Relaxed structures from a DFT study of gaseous Ru(allyl)Cl(CO); name: (allyl)(carbonyl)chlororuthenium

They can include metastable forms and fragments. An ion may have rearranged or come apart. Learned potentials proposed many of the starting structures.

The neutral form of Ru(allyl)Cl(CO) (4 C, 1 Cl, 5 H, 1 O and 1 Ru atoms, singlet), relaxed in ωB97X-D3(BJ):
12
pbc="F F F"
Ru -0.784 0.748 0.063
C 0.526 -0.289 1.338
C 0.858 -0.619 0.002
C 1.06 0.456 -0.897
H 0.166 -1.064 2.004
H 1.055 0.528 1.83
H 0.661 -1.615 -0.377
H 1.115 0.258 -1.961
H 1.629 1.325 -0.565
Cl -2.3 2.411 0.237
C -1.707 -0.623 -0.618
O -2.279 -1.515 -1.055

The cation of Ru(allyl)Cl(CO) (4 C, 1 Cl, 5 H, 1 O and 1 Ru atoms, charge +1, doublet), relaxed in ωB97X-D3(BJ):
12
pbc="F F F"
Ru -0.886 0.461 0.536
C 1.016 -0.437 1.262
C 0.965 -0.56 -0.117
C 0.694 0.652 -0.831
H 0.973 -1.309 1.906
H 1.391 0.483 1.716
H 0.861 -1.528 -0.594
H 0.45 0.604 -1.886
H 1.186 1.57 -0.511
Cl -2.503 1.939 0.581
C -1.803 -0.614 -0.658
O -2.345 -1.261 -1.404

The anion of Ru(allyl)Cl(CO) (4 C, 1 Cl, 5 H, 1 O and 1 Ru atoms, charge -1, doublet), relaxed in ωB97X-D3(BJ):
12
pbc="F F F"
Ru 0.536 -0.028 0.778
C 0.42 -1.182 -1.123
C -0.761 -0.459 -0.835
C -0.68 0.952 -0.669
H 0.399 -2.266 -1.122
H 1.187 -0.728 -1.749
H -1.673 -0.983 -0.556
H -1.573 1.503 -0.387
H 0.006 1.51 -1.311
Cl 2.26 -1.336 1.865
C 0.126 1.133 2.151
O -0.247 1.883 2.958
